Relaxed structures from a DFT study of Ti at the coincidence interface of Mo(110) with N-terminated TiN(111)

They can include metastable forms and reference structures, such as a clean host or a free molecule. Learned potentials proposed many of the starting structures, and made any amorphous part.

A periodic cell (Mo82N52Ti40), relaxed in r2SCAN with the first 40 atoms held:
174
Lattice="7.2762 2.5725 0 -1.819 12.8626 0 -0.2757 -3.5504 21.373" pbc="T T T"
Ti 0.015 -1.74 17.378
Ti 2.944 -1.738 17.407
Ti 1.447 0.794 17.412
Ti 4.363 0.821 17.388
Ti 2.827 3.326 17.446
Ti 5.783 3.336 17.439
Ti 4.052 11.103 17.44
Ti -0.108 3.313 17.484
Ti 4.223 5.902 17.507
Ti -0.28 8.522 17.497
Ti 1.272 5.947 17.57
Ti 2.655 8.497 17.606
Ti 5.615 8.504 17.551
N -0.018 -0.075 18.58
N 2.939 -0.001 18.638
N 1.364 2.379 18.619
N 4.292 2.438 18.578
N 1.493 -2.5 18.743
N 5.896 0.07 18.739
N 2.763 4.922 18.721
N 5.657 4.893 18.734
N -0.099 4.889 18.769
N 4.308 7.502 18.804
N 2.532 10.395 18.79
N 5.403 10.395 18.83
N 1.118 7.726 18.938
Mo 1.327 3.854 20.045
Mo 0.167 -1.526 20.117
Mo 2.932 -1.48 20.129
Mo 4.039 3.883 20.07
Mo 5.771 6.43 20.092
Mo 2.882 6.502 20.074
Mo -0.609 1.146 20.228
Mo 2.06 1.147 20.243
Mo 4.737 1.131 20.185
Mo -0.511 8.806 20.2
Mo 3.935 11.397 20.162
Mo 0.17 6.25 20.304
Mo 4.79 8.903 20.287
Mo 2.164 9.014 20.381
Mo 1.462 3.442 1.006
Mo 4.176 3.445 1.036
Mo 6.899 3.442 1.048
Mo 5.994 6.037 0.967
Mo 0.526 6.059 1.005
Mo 3.247 6.056 0.968
Mo 2.364 8.622 1.02
Mo 5.074 8.639 1.014
Mo 2.335 0.889 1.079
Mo -0.384 8.593 1.101
Mo -1.293 11.186 1.119
Mo 1.441 11.167 1.128
Mo 4.172 11.162 1.111
Mo 3.262 13.773 1.147
Mo 0.496 2.181 3.275
Mo 3.22 2.179 3.293
Mo 5.96 2.179 3.306
Mo -0.373 4.75 3.252
Mo 2.343 4.752 3.254
Mo 5.053 4.753 3.266
Mo 1.46 7.314 3.28
Mo 4.184 7.32 3.259
Mo 0.527 9.881 3.325
Mo 3.265 9.88 3.308
Mo 6 9.88 3.296
Mo -0.407 12.461 3.312
Mo 2.327 12.46 3.325
Mo 5.064 12.453 3.334
Mo 2.32 0.879 5.509
Mo 1.425 3.467 5.487
Mo 4.149 3.465 5.489
Mo 6.867 3.461 5.496
Mo 0.527 6.03 5.498
Mo 3.256 6.032 5.502
Mo 5.982 6.035 5.495
Mo -0.391 8.593 5.524
Mo 2.344 8.596 5.511
Mo 5.077 8.599 5.501
Mo -1.317 11.165 5.528
Mo 1.412 11.155 5.52
Mo 4.148 11.163 5.525
Mo 3.225 13.732 5.517
Mo 1.336 -0.461 7.717
Mo 3.181 2.138 7.713
Mo 5.901 2.136 7.715
Mo 0.519 2.169 7.736
Mo -0.325 4.787 7.716
Mo 2.397 4.795 7.715
Mo 5.104 4.777 7.738
Mo 1.484 7.332 7.743
Mo 4.223 7.348 7.729
Mo -1.263 7.31 7.759
Mo 0.494 9.853 7.778
Mo 3.256 9.862 7.769
Mo 2.248 12.416 7.759
Mo 5.002 12.412 7.77
Mo 4.595 0.785 10.038
Mo 2.883 3.335 10.046
Mo -0.216 8.448 10.04
Mo 2.673 8.44 10.046
Mo -1.613 11.037 10.021
Mo 1.293 11.049 10.029
Mo 4.184 11.03 10.037
Ti 1.588 0.8 10.109
Mo -0.147 3.33 10.07
Mo 5.872 3.31 10.066
Mo 1.227 5.876 10.065
Mo 4.172 5.873 10.066
Mo 5.577 8.435 10.053
N 0.113 -0.046 11.274
N 3.016 -0.034 11.271
N 1.403 2.514 11.297
N 4.371 2.546 11.295
N 5.684 5.101 11.33
N -0.199 10.188 11.317
N 2.702 10.173 11.329
N 5.608 10.168 11.343
N 4.164 12.769 11.312
N -0.209 5.069 11.359
N 2.73 5.092 11.354
N 1.23 7.607 11.353
N 4.143 7.615 11.356
Ti 1.533 -0.923 12.517
Ti -0.041 1.661 12.528
Ti 2.916 1.672 12.54
Ti 5.88 1.67 12.49
Ti 2.627 11.937 12.501
Ti 1.329 4.199 12.556
Ti 4.273 4.247 12.579
Ti -0.195 6.765 12.623
Ti 2.727 6.784 12.621
Ti 5.66 6.788 12.61
Ti -1.703 9.334 12.572
Ti 1.231 9.335 12.599
Ti 4.152 9.344 12.606
N 0.068 -1.795 13.73
N 1.463 0.783 13.723
N 4.409 0.78 13.716
N 5.787 3.357 13.728
N -0.111 3.359 13.778
N 2.832 3.363 13.758
N 1.277 5.923 13.811
N 4.216 5.933 13.806
N -0.232 8.483 13.8
N 2.692 8.486 13.817
N 5.619 8.495 13.819
N 1.187 11.064 13.751
N 4.113 11.057 13.775
Ti 0.007 -0.078 14.976
Ti 2.95 -0.09 14.988
Ti 5.875 -0.092 14.994
Ti 1.386 2.482 14.984
Ti 4.34 2.49 14.979
Ti 2.769 5.05 15.03
Ti 5.717 5.05 15.004
Ti -0.283 10.201 15.02
Ti 2.658 10.198 15.045
Ti -0.168 5.054 15.071
Ti 1.24 7.634 15.105
Ti 4.168 7.628 15.088
Ti 5.599 10.197 15.08
N 1.484 -0.925 16.184
N 4.421 -0.925 16.214
N -0.062 1.632 16.207
N 2.883 1.639 16.18
N 5.824 1.645 16.173
N 4.272 4.202 16.236
N -1.74 9.358 16.247
N 1.321 4.205 16.282
N -0.205 6.769 16.343
N 2.723 6.771 16.342
N 5.663 6.769 16.306
N 4.125 9.342 16.336
N 1.205 9.351 16.302

A periodic cell (Mo82N52Ti40), relaxed in r2SCAN with the first 40 atoms held:
174
Lattice="7.2762 2.5725 0 -1.819 12.8626 0 -0.2757 -3.5504 21.373" pbc="T T T"
Ti 0.015 -1.74 17.378
Ti 2.944 -1.738 17.407
Ti 1.447 0.794 17.412
Ti 4.363 0.821 17.388
Ti 2.827 3.326 17.446
Ti 5.783 3.336 17.439
Ti 4.052 11.103 17.44
Ti -0.108 3.313 17.484
Ti 4.223 5.902 17.507
Ti -0.28 8.522 17.497
Ti 1.272 5.947 17.57
Ti 2.655 8.497 17.606
Ti 5.615 8.504 17.551
N -0.018 -0.075 18.58
N 2.939 -0.001 18.638
N 1.364 2.379 18.619
N 4.292 2.438 18.578
N 1.493 -2.5 18.743
N 5.896 0.07 18.739
N 2.763 4.922 18.721
N 5.657 4.893 18.734
N -0.099 4.889 18.769
N 4.308 7.502 18.804
N 2.532 10.395 18.79
N 5.403 10.395 18.83
N 1.118 7.726 18.938
Mo 1.327 3.854 20.045
Mo 0.167 -1.526 20.117
Mo 2.932 -1.48 20.129
Mo 4.039 3.883 20.07
Mo 5.771 6.43 20.092
Mo 2.882 6.502 20.074
Mo -0.609 1.146 20.228
Mo 2.06 1.147 20.243
Mo 4.737 1.131 20.185
Mo -0.511 8.806 20.2
Mo 3.935 11.397 20.162
Mo 0.17 6.25 20.304
Mo 4.79 8.903 20.287
Mo 2.164 9.014 20.381
Mo 1.47 3.442 1.007
Mo 4.183 3.446 1.034
Mo 6.907 3.443 1.049
Mo 6.001 6.037 0.967
Mo 0.533 6.059 1.004
Mo 3.255 6.058 0.969
Mo 2.373 8.62 1.018
Mo 5.083 8.641 1.016
Mo 2.343 0.888 1.08
Mo -0.376 8.596 1.103
Mo -1.286 11.186 1.118
Mo 1.449 11.167 1.128
Mo 4.18 11.162 1.11
Mo 3.27 13.774 1.149
Mo 0.512 2.185 3.276
Mo 3.236 2.181 3.294
Mo 5.973 2.181 3.303
Mo -0.358 4.752 3.253
Mo 2.358 4.755 3.252
Mo 5.071 4.753 3.269
Mo 1.475 7.317 3.281
Mo 4.198 7.321 3.258
Mo 0.541 9.88 3.32
Mo 3.279 9.885 3.312
Mo 6.013 9.881 3.295
Mo -0.39 12.463 3.314
Mo 2.343 12.462 3.328
Mo 5.081 12.458 3.335
Mo 2.337 0.885 5.508
Mo 1.449 3.471 5.486
Mo 4.172 3.472 5.486
Mo 6.896 3.461 5.506
Mo 0.55 6.033 5.498
Mo 3.276 6.037 5.502
Mo 6 6.039 5.497
Mo -0.37 8.598 5.523
Mo 2.364 8.597 5.51
Mo 5.096 8.603 5.503
Mo -1.3 11.161 5.519
Mo 1.436 11.168 5.536
Mo 4.168 11.16 5.522
Mo 3.249 13.737 5.514
Mo 1.361 -0.445 7.737
Mo 3.241 2.148 7.716
Mo 5.912 2.129 7.72
Mo 0.557 2.195 7.728
Mo -0.297 4.793 7.715
Mo 2.426 4.79 7.723
Mo 5.137 4.794 7.729
Mo 1.504 7.333 7.743
Mo 4.244 7.35 7.729
Mo 2.275 12.405 7.744
Mo -1.242 7.307 7.762
Mo 0.509 9.849 7.772
Mo 3.277 9.866 7.775
Mo 5.022 12.421 7.766
Mo 5.883 3.344 10.05
Mo 2.668 8.442 10.042
Mo 5.572 8.438 10.049
Mo -0.213 8.451 10.042
Mo 1.28 11.033 10.028
Mo 4.177 11.038 10.035
Mo -1.578 11.068 10.016
Mo 1.577 0.762 10.062
Ti 4.533 0.802 10.099
Mo -0.158 3.304 10.063
Mo 2.826 3.326 10.072
Mo 1.224 5.873 10.059
Mo 4.165 5.885 10.071
N 3.06 -0.058 11.281
N 0.069 -0.044 11.288
N 1.361 2.543 11.316
N 4.375 2.515 11.279
N 5.672 5.109 11.343
N -0.202 10.185 11.328
N 2.7 10.174 11.328
N 5.603 10.168 11.339
N 4.128 12.815 11.278
N -0.215 5.059 11.352
N 2.725 5.084 11.352
N 1.23 7.603 11.351
N 4.137 7.621 11.355
Ti 1.542 -0.909 12.495
Ti 2.9 1.664 12.514
Ti 5.856 1.659 12.53
Ti 4.268 4.205 12.538
Ti -1.728 9.358 12.525
Ti 2.644 11.926 12.523
Ti -0.06 1.682 12.558
Ti 1.315 4.235 12.594
Ti -0.203 6.775 12.616
Ti 2.727 6.778 12.62
Ti 5.651 6.791 12.614
Ti 1.222 9.337 12.599
Ti 4.151 9.338 12.61
N 0.068 -1.798 13.728
N 1.455 0.783 13.717
N 4.4 0.784 13.722
N 5.777 3.362 13.735
N -0.12 3.364 13.787
N 2.83 3.359 13.754
N 1.27 5.932 13.815
N 4.209 5.927 13.801
N -0.238 8.486 13.794
N 2.688 8.486 13.815
N 5.615 8.496 13.819
N 1.177 11.063 13.751
N 4.112 11.061 13.771
Ti 0.005 -0.082 14.973
Ti 2.948 -0.087 14.982
Ti 5.875 -0.094 15.004
Ti 1.382 2.478 14.982
Ti 4.336 2.498 14.984
Ti 2.764 5.055 15.034
Ti 5.711 5.051 15.002
Ti -0.29 10.198 15.02
Ti 2.652 10.198 15.047
Ti -0.174 5.05 15.067
Ti 1.246 7.622 15.105
Ti 4.163 7.642 15.099
Ti 5.592 10.203 15.067
N 1.483 -0.926 16.181
N 4.417 -0.926 16.215
N -0.066 1.631 16.207
N 2.881 1.64 16.181
N 5.822 1.645 16.174
N 4.268 4.203 16.238
N -1.742 9.357 16.248
N 1.319 4.204 16.282
N -0.21 6.771 16.339
N 2.725 6.772 16.345
N 5.66 6.769 16.306
N 1.202 9.349 16.299
N 4.124 9.347 16.338

A periodic cell (Mo82N52Ti40), relaxed in r2SCAN with the first 40 atoms held:
174
Lattice="7.2762 2.5725 0 -1.819 12.8626 0 -0.2757 -3.5504 21.373" pbc="T T T"
Ti 0.015 -1.74 17.378
Ti 2.944 -1.738 17.407
Ti 1.447 0.794 17.412
Ti 4.363 0.821 17.388
Ti 2.827 3.326 17.446
Ti 5.783 3.336 17.439
Ti 4.052 11.103 17.44
Ti -0.108 3.313 17.484
Ti 4.223 5.902 17.507
Ti -0.28 8.522 17.497
Ti 1.272 5.947 17.57
Ti 2.655 8.497 17.606
Ti 5.615 8.504 17.551
N -0.018 -0.075 18.58
N 2.939 -0.001 18.638
N 1.364 2.379 18.619
N 4.292 2.438 18.578
N 1.493 -2.5 18.743
N 5.896 0.07 18.739
N 2.763 4.922 18.721
N 5.657 4.893 18.734
N -0.099 4.889 18.769
N 4.308 7.502 18.804
N 2.532 10.395 18.79
N 5.403 10.395 18.83
N 1.118 7.726 18.938
Mo 1.327 3.854 20.045
Mo 0.167 -1.526 20.117
Mo 2.932 -1.48 20.129
Mo 4.039 3.883 20.07
Mo 5.771 6.43 20.092
Mo 2.882 6.502 20.074
Mo -0.609 1.146 20.228
Mo 2.06 1.147 20.243
Mo 4.737 1.131 20.185
Mo -0.511 8.806 20.2
Mo 3.935 11.397 20.162
Mo 0.17 6.25 20.304
Mo 4.79 8.903 20.287
Mo 2.164 9.014 20.381
Mo 1.472 3.442 1.006
Mo 4.186 3.445 1.035
Mo 6.91 3.443 1.047
Mo 6.005 6.037 0.969
Mo 0.537 6.061 1.005
Mo 3.258 6.058 0.967
Mo 2.376 8.623 1.02
Mo 5.085 8.64 1.014
Mo 2.347 0.889 1.081
Mo -0.373 8.595 1.102
Mo -1.282 11.187 1.121
Mo 1.451 11.166 1.127
Mo 4.183 11.162 1.11
Mo 3.274 13.772 1.148
Mo 0.52 2.182 3.279
Mo 3.243 2.185 3.292
Mo 5.98 2.182 3.303
Mo -0.352 4.752 3.251
Mo 2.363 4.756 3.252
Mo 5.076 4.754 3.265
Mo 1.48 7.316 3.28
Mo 4.205 7.323 3.258
Mo 0.548 9.882 3.321
Mo 3.284 9.883 3.305
Mo 6.018 9.884 3.299
Mo -0.386 12.463 3.311
Mo 2.35 12.462 3.33
Mo 5.088 12.458 3.339
Mo 2.35 0.88 5.519
Mo 1.454 3.472 5.486
Mo 4.181 3.472 5.482
Mo 6.903 3.465 5.502
Mo 0.557 6.035 5.499
Mo 3.286 6.037 5.501
Mo 6.009 6.04 5.497
Mo -0.361 8.593 5.523
Mo 2.374 8.6 5.509
Mo 5.104 8.604 5.501
Mo -1.291 11.162 5.516
Mo 1.441 11.16 5.524
Mo 4.181 11.171 5.54
Mo 3.255 13.74 5.513
Mo 1.367 -0.449 7.74
Mo 5.949 2.135 7.718
Mo 0.567 2.206 7.728
Mo 3.256 2.165 7.7
Mo -0.29 4.791 7.715
Mo 2.44 4.797 7.717
Mo 5.148 4.783 7.741
Mo 1.516 7.328 7.744
Mo 4.253 7.351 7.726
Mo -1.231 7.309 7.768
Mo 0.517 9.856 7.768
Mo 3.283 9.861 7.768
Mo 2.281 12.415 7.758
Mo 5.032 12.413 7.765
Mo 1.611 0.787 10.045
Mo 4.537 0.777 10.042
Mo 2.671 8.441 10.043
Mo 5.563 8.436 10.045
Mo -0.218 8.452 10.039
Mo 4.164 11.02 10.035
Mo 1.314 11.053 10.019
Mo -0.159 3.315 10.069
Mo 2.826 3.293 10.059
Mo 5.844 3.33 10.087
Mo 1.217 5.871 10.055
Mo 4.163 5.883 10.063
Ti -1.64 11.082 10.099
N 0.081 -0.07 11.277
N 3.033 -0.064 11.292
N 1.356 2.549 11.325
N 4.344 2.545 11.299
N 2.722 5.074 11.344
N 5.668 5.104 11.338
N 1.228 7.599 11.348
N -0.232 10.222 11.297
N 2.701 10.169 11.338
N 5.6 10.165 11.338
N 4.169 12.789 11.293
N -0.222 5.064 11.352
N 4.137 7.617 11.355
Ti 1.516 -0.922 12.528
Ti -0.062 1.64 12.516
Ti 2.889 1.681 12.534
Ti 5.843 1.654 12.513
Ti -1.706 9.346 12.543
Ti 2.658 11.939 12.511
Ti 1.309 4.234 12.595
Ti 4.255 4.247 12.579
Ti -0.202 6.768 12.62
Ti 2.72 6.785 12.616
Ti 5.651 6.786 12.612
Ti 4.145 9.338 12.613
Ti 1.2 9.359 12.551
N 0.062 -1.795 13.734
N 1.45 0.788 13.722
N 4.393 0.783 13.718
N 5.779 3.358 13.731
N 1.18 11.058 13.748
N -0.124 3.357 13.781
N 2.823 3.361 13.76
N 1.269 5.931 13.815
N 4.205 5.935 13.807
N -0.237 8.488 13.79
N 2.683 8.49 13.81
N 5.613 8.495 13.818
N 4.106 11.058 13.772
Ti 0.005 -0.074 14.979
Ti 2.948 -0.091 14.98
Ti 5.875 -0.093 14.998
Ti 1.378 2.479 14.982
Ti 4.335 2.492 14.98
Ti 2.759 5.051 15.03
Ti 5.709 5.054 15.004
Ti -0.289 10.195 15.028
Ti -0.178 5.063 15.076
Ti 1.24 7.626 15.094
Ti 4.17 7.625 15.097
Ti 2.648 10.193 15.051
Ti 5.587 10.202 15.07
N 1.483 -0.926 16.183
N 4.418 -0.927 16.212
N -0.067 1.632 16.209
N 2.879 1.639 16.179
N 5.821 1.646 16.174
N 4.267 4.202 16.238
N -1.743 9.356 16.25
N 1.316 4.204 16.282
N -0.21 6.775 16.341
N 2.722 6.772 16.342
N 5.662 6.769 16.309
N 1.201 9.347 16.3
N 4.122 9.342 16.334

A periodic cell (Mo82N52Ti40), relaxed in r2SCAN with the first 40 atoms held:
174
Lattice="7.2762 2.5725 0 -1.819 12.8626 0 -0.2757 -3.5504 21.373" pbc="T T T"
Ti 0.015 -1.74 17.378
Ti 2.944 -1.738 17.407
Ti 1.447 0.794 17.412
Ti 4.363 0.821 17.388
Ti 2.827 3.326 17.446
Ti 5.783 3.336 17.439
Ti 4.052 11.103 17.44
Ti -0.108 3.313 17.484
Ti 4.223 5.902 17.507
Ti -0.28 8.522 17.497
Ti 1.272 5.947 17.57
Ti 2.655 8.497 17.606
Ti 5.615 8.504 17.551
N -0.018 -0.075 18.58
N 2.939 -0.001 18.638
N 1.364 2.379 18.619
N 4.292 2.438 18.578
N 1.493 -2.5 18.743
N 5.896 0.07 18.739
N 2.763 4.922 18.721
N 5.657 4.893 18.734
N -0.099 4.889 18.769
N 4.308 7.502 18.804
N 2.532 10.395 18.79
N 5.403 10.395 18.83
N 1.118 7.726 18.938
Mo 1.327 3.854 20.045
Mo 0.167 -1.526 20.117
Mo 2.932 -1.48 20.129
Mo 4.039 3.883 20.07
Mo 5.771 6.43 20.092
Mo 2.882 6.502 20.074
Mo -0.609 1.146 20.228
Mo 2.06 1.147 20.243
Mo 4.737 1.131 20.185
Mo -0.511 8.806 20.2
Mo 3.935 11.397 20.162
Mo 0.17 6.25 20.304
Mo 4.79 8.903 20.287
Mo 2.164 9.014 20.381
Mo 1.477 3.442 1.008
Mo 4.19 3.445 1.034
Mo 6.915 3.441 1.048
Mo 6.008 6.036 0.968
Mo 0.541 6.058 1.003
Mo 3.262 6.058 0.969
Mo 2.38 8.622 1.019
Mo 5.09 8.641 1.015
Mo 2.352 0.888 1.079
Mo -0.367 8.595 1.102
Mo -1.276 11.185 1.119
Mo 1.458 11.166 1.129
Mo 4.188 11.161 1.109
Mo 3.279 13.771 1.148
Mo 0.528 2.184 3.275
Mo 3.253 2.181 3.296
Mo 5.99 2.184 3.299
Mo -0.343 4.754 3.252
Mo 2.373 4.756 3.251
Mo 5.084 4.755 3.265
Mo 1.488 7.319 3.284
Mo 4.213 7.322 3.259
Mo 0.559 9.882 3.325
Mo 3.294 9.884 3.308
Mo 6.028 9.882 3.293
Mo -0.376 12.462 3.31
Mo 2.357 12.462 3.328
Mo 5.098 12.457 3.341
Mo 2.362 0.886 5.514
Mo 1.467 3.473 5.486
Mo 4.194 3.473 5.48
Mo 6.917 3.464 5.495
Mo 0.571 6.036 5.498
Mo 3.298 6.039 5.502
Mo 6.024 6.04 5.497
Mo -0.345 8.603 5.54
Mo 2.387 8.596 5.51
Mo 5.119 8.607 5.5
Mo -1.28 11.165 5.515
Mo 1.452 11.161 5.523
Mo 4.191 11.161 5.526
Mo 3.268 13.731 5.524
Mo 1.4 -0.448 7.735
Mo 5.97 2.149 7.699
Mo 0.586 2.197 7.739
Mo 3.268 2.175 7.706
Mo -0.274 4.793 7.712
Mo 2.455 4.793 7.715
Mo 5.171 4.793 7.732
Mo 4.27 7.347 7.728
Mo -1.222 7.306 7.761
Mo 1.533 7.327 7.753
Mo 0.533 9.847 7.773
Mo 3.293 9.867 7.766
Mo 2.297 12.416 7.758
Mo 5.04 12.419 7.772
Mo 4.586 0.804 10.03
Mo -0.228 8.439 10.041
Mo 2.668 8.443 10.04
Mo 5.567 8.435 10.045
Mo 4.197 11.04 10.029
Mo -1.627 11.066 10.024
Mo 1.575 0.77 10.083
Mo -0.168 3.319 10.06
Mo 2.813 3.306 10.065
Mo 5.831 3.295 10.063
Mo 1.207 5.868 10.053
Mo 4.155 5.88 10.062
Ti 1.262 11.071 10.108
N 3.046 -0.085 11.282
N 0.053 -0.038 11.29
N 1.345 2.544 11.32
N 4.334 2.551 11.307
N 2.714 5.077 11.345
N 5.667 5.091 11.331
N 1.224 7.595 11.347
N -0.194 10.204 11.312
N 2.675 10.204 11.311
N 5.607 10.164 11.346
N 4.152 12.782 11.303
N -0.223 5.06 11.354
N 4.137 7.611 11.352
Ti 1.506 -0.922 12.521
Ti 2.888 1.641 12.494
Ti 5.838 1.664 12.523
Ti -1.69 9.357 12.54
Ti 2.628 11.925 12.538
Ti -0.074 1.684 12.56
Ti 1.311 4.231 12.595
Ti 4.251 4.244 12.581
Ti -0.208 6.769 12.626
Ti 2.72 6.778 12.618
Ti 5.646 6.791 12.609
Ti 1.223 9.348 12.565
Ti 4.124 9.362 12.563
N 0.057 -1.796 13.732
N 1.452 0.786 13.718
N 4.391 0.788 13.721
N 5.772 3.358 13.736
N -0.129 3.365 13.788
N 2.82 3.356 13.755
N 1.267 5.931 13.815
N 4.203 5.934 13.805
N -0.241 8.487 13.792
N 2.685 8.49 13.806
N 5.607 8.499 13.814
N 1.175 11.061 13.755
N 4.108 11.054 13.769
Ti 0.003 -0.08 14.975
Ti 2.948 -0.083 14.985
Ti 5.876 -0.096 14.996
Ti 1.377 2.481 14.982
Ti 4.331 2.495 14.981
Ti 2.756 5.064 15.039
Ti 5.703 5.052 15.003
Ti -0.288 10.197 15.022
Ti -0.17 5.046 15.074
Ti 1.233 7.626 15.096
Ti 4.165 7.63 15.086
Ti 2.649 10.191 15.057
Ti 5.583 10.198 15.074
N 1.482 -0.925 16.183
N 4.418 -0.926 16.213
N -0.069 1.632 16.208
N 2.878 1.64 16.182
N 5.819 1.645 16.173
N 4.264 4.203 16.238
N -1.742 9.355 16.247
N 1.319 4.205 16.285
N -0.212 6.77 16.338
N 2.72 6.776 16.344
N 5.659 6.77 16.307
N 1.2 9.347 16.302
N 4.121 9.341 16.336

A periodic cell (Mo82N52Ti40), relaxed in r2SCAN with the first 40 atoms held:
174
Lattice="7.2762 2.5725 0 -1.819 12.8626 0 -0.2757 -3.5504 21.373" pbc="T T T"
Ti 0.015 -1.74 17.378
Ti 2.944 -1.738 17.407
Ti 1.447 0.794 17.412
Ti 4.363 0.821 17.388
Ti 2.827 3.326 17.446
Ti 5.783 3.336 17.439
Ti 4.052 11.103 17.44
Ti -0.108 3.313 17.484
Ti 4.223 5.902 17.507
Ti -0.28 8.522 17.497
Ti 1.272 5.947 17.57
Ti 2.655 8.497 17.606
Ti 5.615 8.504 17.551
N -0.018 -0.075 18.58
N 2.939 -0.001 18.638
N 1.364 2.379 18.619
N 4.292 2.438 18.578
N 1.493 -2.5 18.743
N 5.896 0.07 18.739
N 2.763 4.922 18.721
N 5.657 4.893 18.734
N -0.099 4.889 18.769
N 4.308 7.502 18.804
N 2.532 10.395 18.79
N 5.403 10.395 18.83
N 1.118 7.726 18.938
Mo 1.327 3.854 20.045
Mo 0.167 -1.526 20.117
Mo 2.932 -1.48 20.129
Mo 4.039 3.883 20.07
Mo 5.771 6.43 20.092
Mo 2.882 6.502 20.074
Mo -0.609 1.146 20.228
Mo 2.06 1.147 20.243
Mo 4.737 1.131 20.185
Mo -0.511 8.806 20.2
Mo 3.935 11.397 20.162
Mo 0.17 6.25 20.304
Mo 4.79 8.903 20.287
Mo 2.164 9.014 20.381
Mo 1.461 3.442 1.007
Mo 4.173 3.446 1.035
Mo 6.897 3.445 1.047
Mo 5.992 6.038 0.967
Mo 0.524 6.061 1.004
Mo 3.245 6.059 0.968
Mo 2.362 8.622 1.019
Mo 5.072 8.641 1.015
Mo 2.333 0.89 1.077
Mo -0.386 8.597 1.103
Mo -1.295 11.188 1.12
Mo 1.439 11.169 1.128
Mo 4.17 11.162 1.109
Mo 3.261 13.774 1.147
Mo 0.492 2.183 3.276
Mo 3.218 2.181 3.295
Mo 5.954 2.182 3.303
Mo -0.376 4.751 3.252
Mo 2.337 4.756 3.251
Mo 5.05 4.753 3.265
Mo 1.457 7.316 3.281
Mo 4.18 7.321 3.257
Mo 0.525 9.88 3.322
Mo 3.261 9.883 3.308
Mo 5.996 9.882 3.295
Mo -0.412 12.464 3.309
Mo 2.321 12.46 3.323
Mo 5.061 12.458 3.339
Mo 2.311 0.879 5.511
Mo 1.418 3.467 5.488
Mo 4.135 3.473 5.478
Mo 6.868 3.462 5.502
Mo 0.522 6.03 5.499
Mo 3.252 6.033 5.503
Mo 5.972 6.036 5.494
Mo -0.397 8.597 5.525
Mo 2.339 8.595 5.51
Mo 5.068 8.603 5.5
Mo -1.325 11.159 5.515
Mo 1.405 11.163 5.522
Mo 4.141 11.164 5.523
Mo 3.224 13.743 5.522
Mo 1.322 -0.442 7.743
Mo 3.199 2.15 7.705
Mo 5.884 2.125 7.693
Mo 0.489 2.174 7.734
Mo -0.34 4.796 7.708
Mo 2.384 4.787 7.729
Mo 5.09 4.76 7.741
Mo 1.477 7.335 7.743
Mo 4.213 7.349 7.726
Mo -1.271 7.315 7.757
Mo 0.486 9.855 7.773
Mo 3.249 9.867 7.768
Mo 2.248 12.409 7.756
Mo 5 12.422 7.774
Mo 4.56 0.745 10.029
Mo -0.213 8.449 10.042
Mo 2.677 8.439 10.047
Mo 4.181 11.031 10.033
Mo -1.596 11.059 10.028
Mo 1.305 11.051 10.031
Mo 1.623 0.765 10.069
Mo -0.101 3.332 10.054
Mo 2.87 3.298 10.056
Ti 5.885 3.37 10.125
Mo 1.235 5.871 10.06
Mo 4.175 5.901 10.07
Mo 5.581 8.442 10.055
N 3.054 -0.074 11.305
N 0.058 -0.025 11.278
N 1.396 2.548 11.313
N 4.415 2.539 11.274
N 2.737 5.082 11.341
N 5.715 5.079 11.32
N -0.195 10.188 11.318
N 2.709 10.172 11.332
N 5.607 10.173 11.344
N 4.17 12.777 11.3
N -0.205 5.074 11.359
N 1.234 7.604 11.353
N 4.149 7.626 11.361
Ti 1.516 -0.91 12.491
Ti 2.934 1.684 12.501
Ti 5.871 1.659 12.518
Ti 4.288 4.225 12.544
Ti 2.651 11.917 12.543
Ti -0.031 1.673 12.559
Ti 1.331 4.239 12.596
Ti -0.197 6.773 12.622
Ti 2.734 6.78 12.614
Ti 5.668 6.76 12.578
Ti -1.694 9.335 12.572
Ti 1.231 9.341 12.594
Ti 4.158 9.335 12.613
N 0.078 -1.794 13.731
N 1.47 0.782 13.718
N 4.408 0.784 13.718
N 5.792 3.357 13.735
N -0.111 3.365 13.782
N 2.839 3.359 13.752
N 1.282 5.931 13.815
N 4.221 5.928 13.797
N -0.229 8.483 13.801
N 2.695 8.485 13.816
N 5.624 8.489 13.815
N 1.188 11.062 13.754
N 4.116 11.055 13.779
Ti 0.01 -0.081 14.983
Ti 2.951 -0.087 14.977
Ti 5.881 -0.088 14.996
Ti 1.387 2.476 14.983
Ti 4.341 2.495 14.982
Ti 2.773 5.05 15.031
Ti 5.72 5.053 15.004
Ti -0.278 10.2 15.02
Ti -0.164 5.049 15.068
Ti 1.243 7.624 15.094
Ti 4.173 7.634 15.094
Ti 2.665 10.192 15.058
Ti 5.592 10.207 15.076
N 1.488 -0.925 16.184
N 4.421 -0.925 16.213
N -0.061 1.632 16.208
N 2.884 1.639 16.179
N 5.823 1.645 16.176
N 4.273 4.202 16.237
N 1.323 4.204 16.281
N -0.208 6.77 16.34
N 2.725 6.771 16.341
N 5.664 6.769 16.307
N 1.206 9.347 16.301
N 4.13 9.341 16.34
N -1.738 9.36 16.25
